Relaxed surfaces of LiGeSSe (P1)

Miller indices refer to the conventional cell with roughly a = 6.7 Å, b = 8.3 Å, c = 11.5 Å, alpha = 69.9°, beta = 75.8°, gamma = 63.2°. A slab's termination, or an adsorbate's site, needn't be the most stable one. Unless it was free, the lattice is the bulk crystal's, which may come from another functional.

A (001) slab (12 Ge, 12 Li, 12 S and 12 Se atoms), relaxed in r2SCAN+rVV10 with the first 16 atoms held:
48
Lattice="7.9706 0 0 -3.1262 12.4167 0 0 0 24.8493" pbc="T T F"
Ge 4.761 3.475 10.562
Ge -0.787 9.684 10.562
Se 0.984 4.072 11.105
Se 3.407 10.28 11.105
Li 2.019 1.206 11.708
Li 4.441 7.414 11.708
Se 5.645 4.535 12.522
Se 0.097 10.743 12.522
S -0.239 1.06 13.03
S 2.183 7.269 13.03
Ge 1.86 5.133 13.062
Ge 4.282 11.342 13.062
Ge 3.787 3.944 13.886
Ge -1.762 10.152 13.886
S 3.408 1.84 14.303
S 5.83 8.049 14.303
Ge 4.876 3.471 6.875
Se 2.607 3.449 7.633
Se 4.652 9.706 7.672
Li 5.315 7.453 8.724
Se 6.276 3.965 8.757
Li 3.225 0.317 8.982
Se 0.929 10.21 9.079
S 0.855 0.553 9.489
S 3.132 6.751 9.463
Ge 5.224 10.841 9.53
Ge 2.848 4.619 9.702
Li 6.842 1.039 10.746
Li 1.196 7.367 10.711
S -1.217 7.549 10.69
S 4.472 1.328 10.779
Li 5.743 1.322 14.377
Li 0.191 7.213 14.485
Se 0.226 4.473 14.645
Se 2.737 10.7 14.819
Li 3.309 7.831 15.521
Li 0.979 1.919 15.58
Se 4.066 5.229 15.889
Se -1.384 11.363 15.944
Ge 1.649 5.07 16.536
S 6.285 1.786 16.694
Li 3.885 2.732 16.769
Li -1.372 7.953 16.759
S 1.063 7.157 16.857
Ge 4.464 10.616 16.866
Ge 2.496 12.185 17.11
S 1.635 3.281 17.727
S 4.484 8.657 17.679

A (10-1) slab (18 Ge, 18 Li, 18 S and 18 Se atoms), relaxed in r2SCAN+rVV10 with the first 30 atoms held:
72
Lattice="8.3264 0 0 -1.3162 12.9439 0 0 0 29.2629" pbc="T T F"
Ge 6.457 12.732 11.912
Se 1.845 7.756 11.984
S 2.934 1.397 12.094
S 6.131 8.535 12.117
Se 7.201 2.086 12.325
Ge 1.3 10.064 12.411
Li 1.416 3.259 13.232
Li 4.104 9.014 13.39
Ge -0.889 9.729 13.36
S -0.498 5.259 13.691
S 2.679 11.001 13.776
Se 3.909 4.551 13.887
Ge 0.882 6.895 14.024
Se 6.665 11.852 14.127
Li 2.481 0.04 14.743
Se 5.43 1.282 15.145
Li 6.107 6.395 15.07
Ge 2.842 6.237 15.234
Se -0.202 8.571 15.366
S 1.085 2.125 15.497
S 4.219 7.87 15.602
Ge 4.633 3.402 15.874
Li -0.328 4.053 15.887
Li 2.265 9.9 16.078
Ge 2.462 3.071 16.866
Se 4.86 11.039 16.938
S 5.949 4.68 17.047
S 0.82 11.818 17.071
Se 1.89 5.369 17.279
Ge 5.631 0.403 17.365
S 2.551 5.797 6.785
Se 6.933 4.565 7.036
Ge 3.79 7.158 7.744
Ge 6.041 6.441 8.254
Li 0.763 5.88 8.364
Li 6.707 0.165 8.696
S 4.846 1.736 8.726
Se 0.888 1.187 8.929
S -0.729 7.789 8.878
Se 3.51 9.047 8.881
Ge 6.153 3.446 8.979
Li 5.935 9.446 9.876
Li 3.07 3.047 10.01
Ge -0.196 2.923 10.226
Se 1.217 10.977 10.193
Se 5.208 5.207 10.276
S 1.178 4.569 10.538
S 5.052 11.73 10.602
Ge 1.631 0.077 10.939
Li 4.937 0.699 11.002
Li 7.584 6.564 11.189
Li 4.342 6.596 18.045
Ge 3.424 0.11 18.301
Li -1.164 12.295 18.291
S 7.07 1.369 18.675
S 2.522 8.547 18.721
Se 6.787 7.9 18.97
Ge 3.871 10.218 19.011
Se 2.57 2.165 19.081
Li 6.234 3.691 19.31
Li 0.654 9.344 20.224
S 4.429 5.257 20.345
Ge 5.83 9.673 20.268
Se 2.831 11.939 20.33
Se 0.315 4.135 20.484
S -1.111 11.301 20.595
Li 5.36 12.922 20.57
Li 2.969 7.187 20.824
Ge 5.917 6.672 20.96
Ge -0.13 6.089 21.423
S 1.056 7.67 22.157
Se 5.026 8.513 22.2

A (111) slab (12 Ge, 12 Li, 12 S and 12 Se atoms), relaxed in r2SCAN+rVV10 with the first 14 atoms held:
48
Lattice="7.9706 0 0 -3.7867 11.0584 0 0 0 26.3373" pbc="T T F"
Ge 4.491 4.067 10.893
Ge 2.528 6.859 10.858
Li 3.371 9.906 12.505
S 5.149 0.281 12.708
Li 0.109 9.079 12.779
S 2.544 7.588 12.899
S 4.112 4.013 13.037
Li 2.723 1.342 13.087
S -2.26 10.065 13.185
S -0.759 6.347 13.306
Li 4.74 6.55 13.25
Li 1.625 4.873 13.422
S 0.465 2.6 13.519
Li 6.457 3.985 13.701
S 3.78 0.224 7.128
S 1.914 7.547 7.252
Li 4.651 2.337 7.498
S 2.782 3.878 7.545
Li 3.729 6.109 7.76
Li 1.017 5.481 7.935
Ge 3.485 0.069 9.207
Ge 1.758 8.444 9.21
Se 3.297 10.238 9.625
Ge 2.508 3.435 9.682
Se 6.261 2.798 9.912
Se -0.48 8.855 9.993
Se 4.799 6.317 10.149
Se 1.698 1.306 10.316
Ge 5.403 0.605 10.589
Se 0.945 5.01 10.589
Ge -0.711 7.107 15.322
Ge -2.649 9.972 15.313
Se 0.854 8.932 15.523
Ge 0.162 2.192 15.638
Se 3.893 1.564 15.825
Se 7.189 0.038 16.116
Se 5.032 7.678 16.086
Se 2.305 5.013 16.288
Se 6.477 3.668 16.602
Ge -0.662 10.507 16.6
Ge 0.031 5.469 16.895
Ge 2.118 2.678 17.022
Li 0.989 8.514 18.152
Li -1.765 8.01 18.469
S -0.665 10.088 18.712
S 0.027 6.396 18.903
S 2.05 2.555 19.13
Li 1.785 4.817 19.191

A (010) slab (12 Ge, 12 Li, 12 S and 12 Se atoms), relaxed in r2SCAN+rVV10 with the first 16 atoms held:
48
Lattice="6.6641 0 0 3.7795 11.203 0 0 0 28.3493" pbc="T T F"
Se 1.27 2.353 12.43
Ge 2.578 4.359 12.535
Li 5.661 6.571 12.654
S 4.679 4.203 12.991
S 7.014 9.135 12.951
Li 4.35 0.169 13.187
Ge 8.692 7.811 13.304
Se 8.035 5.654 14.168
Se 4.151 10.754 14.181
Ge 3.49 8.591 15.035
Li 4.058 5.077 15.222
S 3.748 1 15.381
S 5.19 7.293 15.378
Li 6.553 9.856 15.623
Ge 5.855 0.842 15.83
Se 7.162 2.842 15.943
Se 3.322 1.563 7.038
Ge 6.375 10.556 7.755
S 8.236 9.437 8.201
S 6.546 2.944 8.284
Li 7.586 7.099 8.318
Ge 2 2.857 8.573
Se 3.151 5.009 8.589
Li 5.616 0.689 8.718
Se 5.112 10.726 9.883
S 6.672 6.178 10.34
Ge 2.501 1.522 10.546
Ge 2.113 5.729 10.613
Li 7.654 9.695 10.613
Li 5.841 3.54 10.687
S 4.589 1.009 10.953
Se 3.369 7.679 11.316
Se 8.778 8.726 17.005
S 3.817 4.144 17.399
Li 2.638 1.897 17.563
Ge 10.066 10.63 17.744
Ge 5.899 3.689 17.807
Li 4.93 7.426 17.824
S 5.472 10.01 18.035
Se 7.086 5.688 18.466
Li 2.818 4.548 19.603
Se 5.295 0.18 19.786
Ge 6.439 2.349 19.764
S 1.896 2.239 20.01
S 3.98 7.007 20.148
Li 4.502 9.419 20.168
Ge 5.818 5.86 20.583
Se 5.129 3.647 21.319

A (10-1) slab (30 Ge, 30 Li, 30 S and 30 Se atoms), relaxed in r2SCAN+rVV10 with the first 48 atoms held:
120
Lattice="8.3264 0 0 -1.3162 12.9439 0 0 0 39.1706" pbc="T T F"
Li 2.481 0.04 14.743
Se 5.43 1.282 15.145
Li 6.107 6.395 15.07
Ge 2.842 6.237 15.234
Se -0.202 8.571 15.366
S 1.085 2.125 15.497
S 4.219 7.87 15.602
Ge 4.633 3.402 15.874
Li -0.328 4.053 15.887
Li 2.265 9.9 16.078
Ge 2.462 3.071 16.866
Se 4.86 11.039 16.938
S 5.949 4.68 17.047
S 0.82 11.818 17.071
Se 1.89 5.369 17.279
Ge 5.631 0.403 17.365
Li 4.431 6.543 18.186
Ge 3.442 0.068 18.314
Li -1.207 12.297 18.344
S 2.517 8.542 18.645
S 7.01 1.341 18.73
Se 6.924 7.834 18.841
Ge 3.897 10.178 18.978
Se 2.67 2.191 19.081
Li 5.496 3.323 19.696
Li 0.796 9.678 20.024
Se 0.119 4.565 20.098
Ge 5.857 9.52 20.188
Se 2.813 11.855 20.32
S 4.1 5.409 20.45
S -1.093 11.153 20.555
Ge -0.679 6.685 20.828
Li 2.687 7.337 20.841
Li 6.596 0.239 21.032
Ge 5.477 6.354 21.82
Se 0.865 1.379 21.891
S 5.151 2.157 22.024
S 0.637 7.963 22.001
Se 4.905 8.653 22.233
Ge 0.32 3.686 22.319
Li -0.881 9.826 23.14
Li 3.124 2.637 23.297
Ge 6.457 3.352 23.267
S 5.532 11.826 23.599
S 1.699 4.624 23.684
Se 1.613 11.117 23.794
Ge 8.228 0.518 23.932
Se 5.685 5.475 24.034
S 2.445 5.833 6.78
Se 6.803 4.554 7.038
Ge 3.692 7.148 7.786
Ge 5.926 6.394 8.32
Li 0.653 5.873 8.358
S 4.795 1.648 8.749
Li 6.661 0.071 8.768
Se 0.824 1.138 8.925
Se 3.435 9.035 8.933
Ge 6.079 3.379 8.972
S 7.476 7.739 8.975
Li 3.044 3.057 10.027
Li 5.805 9.32 10.065
Ge -0.248 2.892 10.188
Se 1.234 11.033 10.176
Se 5.116 5.111 10.308
S 1.108 4.553 10.488
S 5.047 11.669 10.71
Ge 1.59 0.098 10.958
Li 4.859 0.627 11.062
Li 7.521 6.454 11.251
Se 1.853 7.758 11.954
Ge 6.452 12.72 11.988
S 2.846 1.471 12.102
Se 7.151 2.077 12.291
S 6.037 8.381 12.321
Ge 1.259 10.059 12.355
Li 1.336 3.277 13.202
Li 4.005 9.017 13.423
Ge -0.926 9.702 13.361
S -0.46 5.242 13.685
S 2.595 11.003 13.783
Se 3.918 4.553 13.889
Ge 0.898 6.91 14.005
Se 6.677 11.834 14.188
Li 0.236 6.63 24.594
Li 5.137 0.089 24.901
Se 3.125 7.857 25.014
Ge 0.523 12.784 25.154
Se 7.141 2.19 25.281
S 7.151 8.691 25.398
S 3.201 1.492 25.539
Li 5.751 10.635 25.741
Ge 2.331 9.971 25.783
Li 1.327 3.507 25.961
Ge 0.161 9.632 26.82
Se 3.891 4.662 26.889
S -0.081 5.405 26.946
S 3.704 11.308 26.851
Ge 3.326 6.981 27.224
Se -0.438 11.928 27.209
Li 3.395 0.237 27.932
Li 6.221 5.921 28.138
Ge 1.147 6.669 28.2
S 4.784 7.957 28.511
S 1.558 2.176 28.662
Se 5.832 1.553 28.863
Ge 2.899 3.85 28.953
Se 0.249 8.695 29.01
Li 4 10.306 29.119
Li 8.013 2.965 30.144
Ge 4.875 3.313 30.183
Se 1.877 5.594 30.244
S 2.174 11.83 30.203
Li 4.416 6.585 30.425
Se 6.371 10.692 30.383
S 6.26 4.947 30.479
Li 2.027 0.805 30.736
Ge 4.974 0.298 30.835
Ge 5.928 12.647 31.319
S 0.106 1.276 32.069
Se 4.1 2.124 32.11

A (111) slab (18 Ge, 18 Li, 18 S and 18 Se atoms), relaxed in r2SCAN+rVV10 with the first 36 atoms held:
72
Lattice="7.9706 0 0 -3.7867 11.0584 0 0 0 32.3945" pbc="T T F"
Li 3.371 9.906 12.505
S 5.149 0.281 12.708
Li 0.109 9.079 12.779
S 2.544 7.588 12.899
S 4.112 4.013 13.037
Li 2.723 1.342 13.087
S -2.26 10.065 13.185
S -0.759 6.347 13.306
Li 4.74 6.55 13.25
Li 1.625 4.873 13.422
S 0.465 2.6 13.519
Li 6.457 3.985 13.701
Ge -0.72 7.1 15.337
Ge -2.654 9.905 15.305
Ge 0.142 2.163 15.61
Se 0.835 8.922 15.645
Se 5.004 7.619 16.021
Se 3.927 1.504 16.076
Se 7.237 0.021 16.216
Se 2.348 4.979 16.211
Se 6.528 3.667 16.613
Ge -0.744 10.419 16.679
Ge 0.106 5.498 16.916
Ge 2.069 2.706 16.951
Li 0.949 8.545 18.563
Li -2.313 7.718 18.836
S -1.06 9.978 18.765
S 0.122 6.226 18.956
S 1.69 2.652 19.095
Li -3.486 11.039 19.145
S 3.288 8.703 19.242
Li 2.318 5.189 19.307
S 4.79 4.986 19.364
Li -0.797 3.511 19.479
S 6.013 1.239 19.577
Li 4.035 2.624 19.758
S 3.718 0.227 7.142
S 1.835 7.54 7.24
Li 4.58 2.345 7.501
S 2.696 3.87 7.546
Li 3.65 6.098 7.756
Li 0.938 5.48 7.95
Ge 3.424 0.081 9.222
Ge 1.688 8.471 9.179
Se 3.241 10.252 9.583
Ge 2.429 3.442 9.686
Se 6.204 2.798 9.888
Se -0.538 8.865 10.001
Se 4.728 6.298 10.131
Se 1.638 1.309 10.336
Ge 5.362 0.608 10.582
Se 0.891 5.038 10.595
Ge 2.47 6.915 10.844
Ge 4.427 4.037 10.886
Ge 4.843 5.749 21.377
Ge 2.903 8.615 21.374
Se -1.565 7.577 21.574
Ge 5.717 0.835 21.696
Se 1.475 0.206 21.871
Se 2.615 6.321 22.144
Se 0.984 9.739 22.178
Se -0.113 3.659 22.338
Se 4.061 2.312 22.662
Ge -3.077 9.152 22.654
Ge 5.586 4.113 22.953
Ge -0.296 1.323 23.074
Li -1.424 7.161 24.205
Li 3.795 6.655 24.527
S 4.891 8.735 24.766
S 5.585 5.042 24.959
S -0.349 1.206 25.182
Li -0.617 3.468 25.232
